Relaxed surfaces of TlIn2Nb3B6Mo3 (Immm)

Miller indices refer to the conventional cell with roughly a = 3.2 Å, b = 3.1 Å, c = 85.0 Å. A slab's termination, or an adsorbate's site, needn't be the most stable one. Unless it was free, the lattice is the bulk crystal's, which may come from another functional.

A (110) slab (60 B, 20 In, 30 Mo, 30 Nb and 10 Tl atoms), relaxed in r2SCAN+rVV10 with the first 60 atoms held:
150
Lattice="4.4577 0 0 -2.2289 42.5235 0 0 0 27.0325" pbc="T T F"
Tl 0.142 1.677 11.845
In 2.371 4.234 11.845
In 2.371 7.143 11.845
Nb 0.142 9.231 11.845
B 2.371 10.077 11.845
B 0.142 15.346 11.845
Mo 2.371 16.067 11.845
Nb 0.142 17.88 11.845
B 2.371 18.67 11.845
B 0.142 23.854 11.845
Nb 2.371 24.643 11.845
Mo 0.142 26.456 11.845
B 2.371 27.178 11.845
B 0.142 32.446 11.845
Nb 2.371 33.292 11.845
In 0.142 35.38 11.845
In 0.142 38.289 11.845
Tl -2.087 40.846 11.845
B 1.292 11.02 12.959
Mo 3.521 11.771 12.959
Nb 1.292 13.555 12.959
B 3.521 14.336 12.959
B 1.292 19.657 12.959
Mo -0.937 20.375 12.959
Mo 1.292 22.149 12.959
B -0.937 22.867 12.959
B 1.292 28.187 12.959
Nb -0.937 28.969 12.959
Mo 1.292 30.752 12.959
B -0.937 31.504 12.959
Tl 2.442 1.677 14.073
In 0.213 4.234 14.073
In 0.213 7.143 14.073
Nb 2.442 9.231 14.073
B 0.213 10.077 14.073
B 2.442 15.346 14.073
Mo 0.213 16.067 14.073
Nb 2.442 17.88 14.073
B 0.213 18.67 14.073
B 2.442 23.854 14.073
Nb 0.213 24.643 14.073
Mo 2.442 26.456 14.073
B 0.213 27.178 14.073
B 2.442 32.446 14.073
Nb 0.213 33.292 14.073
In 2.442 35.38 14.073
In 2.442 38.289 14.073
Tl 0.213 40.846 14.073
B 3.592 11.02 15.187
Mo 1.363 11.771 15.187
Nb 3.592 13.555 15.187
B 1.363 14.336 15.187
B -0.866 19.657 15.187
Mo 1.363 20.375 15.187
Mo -0.866 22.149 15.187
B 1.363 22.867 15.187
B -0.866 28.187 15.187
Nb 1.363 28.969 15.187
Mo -0.866 30.752 15.187
B 1.363 31.504 15.187
Tl 0.095 2.057 7.107
Tl 2.326 40.471 7.11
In 2.269 7.439 7.23
In 0.045 35.087 7.23
Nb -0.019 9.498 7.427
Nb 2.209 33.027 7.427
B 2.261 10.332 7.47
B 0.034 32.192 7.47
In 2.347 4.535 7.725
In 0.117 37.991 7.724
B 1.145 11.227 8.388
B -1.084 31.298 8.387
Nb 1.155 13.663 8.505
B 3.4 14.348 8.55
Nb -1.073 28.861 8.505
Mo 3.389 11.875 8.628
B 1.172 28.176 8.55
Mo 1.16 30.649 8.628
B 2.333 15.455 9.424
B 0.103 27.07 9.426
Tl 2.349 1.692 9.504
In 0.078 7.242 9.477
In 2.309 35.282 9.477
Tl 0.121 40.833 9.506
Nb 2.297 9.324 9.624
B 0.07 10.139 9.615
Nb 2.31 17.903 9.638
B 0.091 18.62 9.639
B 2.32 23.903 9.638
Nb 0.081 24.62 9.638
B 2.299 32.384 9.615
Nb 0.069 33.2 9.624
In 0.125 4.279 9.743
Mo 0.102 16.07 9.703
Mo 2.33 26.454 9.703
In 2.353 38.246 9.742
B -0.983 19.744 10.499
B 1.245 22.78 10.498
Mo 1.222 11.826 10.736
B 1.229 14.354 10.713
B -0.999 28.168 10.713
Mo -1.007 30.698 10.736
B 3.461 11.052 10.752
Nb 3.45 13.59 10.757
Mo 1.24 20.337 10.8
Mo -0.989 22.186 10.8
Nb 1.222 28.934 10.757
B 1.232 31.472 10.752
In 2.469 4.224 16.174
Mo 2.514 16.079 16.248
Mo 0.286 26.444 16.248
In 0.239 38.301 16.175
In 2.467 7.143 16.279
Nb 0.315 9.305 16.297
B 0.287 15.367 16.274
Nb 0.286 17.871 16.339
B 2.517 18.646 16.324
B 0.289 23.877 16.325
Nb 2.515 24.653 16.34
B 2.517 27.155 16.273
Nb 2.544 33.219 16.297
In 0.238 35.381 16.277
B 2.487 10.13 16.4
B 0.258 32.394 16.4
Tl 0.24 1.845 16.615
Tl -1.988 40.683 16.612
Mo 3.668 11.809 17.25
Mo 1.439 30.714 17.25
B 1.416 11.156 17.361
Nb 1.397 13.6 17.433
B 1.45 19.671 17.381
Mo -0.77 20.398 17.377
Mo 1.46 22.126 17.377
B -0.778 22.852 17.381
Nb -0.833 28.924 17.433
B -0.814 31.368 17.361
B 3.614 14.214 17.809
B 1.384 28.312 17.812
Mo 0.321 16.101 18.358
Mo 2.55 26.423 18.358
B 2.561 15.468 18.471
Nb 2.545 17.896 18.542
Nb 0.316 24.628 18.543
B 0.332 27.056 18.472
B 0.311 18.506 18.942
B 2.539 24.02 18.944
Mo 1.48 20.422 19.441
Mo -0.749 22.103 19.441
B -0.739 19.753 19.614
B 1.49 22.772 19.614
